Relaxed structures from a DFT study of the aqueous oxidation of the Si-H bond of SiH2F-H by HO2⁻; 3 further explicit waters, multistep oxidation

They can include metastable forms and fragments. Learned potentials proposed many of the starting structures.

The reactants' complex (1 F, 10 H, 5 O and 1 Si atoms, charge -1, singlet), relaxed in B3LYP-D4 in a continuum of water:
17
pbc="F F F"
F -1.464 -0.909 -0.081
Si -2.473 0.026 0.806
H -3.616 -0.841 1.164
O 1.029 -2.329 -0.552
O 1.953 -1.189 -0.592
O 1.461 0.104 1.593
O 0.219 2.058 0.015
O 0.888 0.516 -2.235
H -2.899 1.15 -0.05
H -1.738 0.47 2.004
H 0.17 -1.91 -0.367
H 2.308 0.344 1.996
H 1.703 -0.43 0.753
H 0.643 1.455 0.667
H 0.376 1.598 -0.84
H 1.306 -0.191 -1.625
H 0.134 0.079 -2.656

The products' complex (1 F, 10 H, 5 O and 1 Si atoms, charge -1, singlet), relaxed in B3LYP-D4 in a continuum of water:
17
pbc="F F F"
F 0.478 2.389 -2.399
Si 0.478 0.744 -2.315
H -1.653 1.917 1.012
O 0.191 0.248 -0.836
O -0.369 -0.727 2.608
O -0.729 1.696 1.203
O -1.651 -1.539 0.041
O 1.81 -1.029 0.826
H 1.824 0.373 -2.828
H -0.567 0.355 -3.299
H 0.447 -0.952 2.108
H -0.587 0.167 2.26
H -0.407 1.212 0.389
H -1.416 -1.465 0.985
H -1.017 -0.902 -0.38
H 1.249 -0.559 0.14
H 1.919 -1.929 0.486

An intermediate (1 F, 10 H, 5 O and 1 Si atoms, charge -1, singlet), relaxed in B3LYP-D4 in a continuum of water:
17
pbc="F F F"
F 2.819 -1.979 2.027
Si 1.307 -1.138 1.705
H 0.605 -1.909 2.771
O -0.182 -0.082 1.411
O -1.346 -0.871 1.04
O -0.14 2.221 0.078
O -0.888 1.486 -2.42
O -1.132 -1.126 -1.668
H 1.244 -1.701 0.324
H 1.959 0.177 1.987
H -1.252 -0.965 0.054
H -0.168 1.364 0.593
H -0.774 2.805 0.521
H -0.148 1.674 -3.017
H -0.6 1.828 -1.532
H -1.009 -0.206 -2.016
H -0.297 -1.579 -1.859

An intermediate (1 F, 10 H, 5 O and 1 Si atoms, charge -1, singlet), relaxed in B3LYP-D4 in a continuum of water:
17
pbc="F F F"
F -2.818 -2.187 1.273
Si -1.768 -0.763 1.122
H -1.107 -1.375 -0.062
O 2.11 -0.998 0.591
O 1.936 0.287 1.228
O -0.643 0.699 0.884
O 2.029 -0.154 -1.972
O -0.247 1.305 -1.688
H -1.231 -1.005 2.492
H -2.971 0.109 0.977
H 0.942 0.446 1.138
H -0.889 1.461 1.43
H -0.431 1.144 -0.718
H 2.125 -0.756 -0.377
H 1.851 -0.858 -2.614
H 1.197 0.388 -1.941
H -0.084 2.257 -1.762
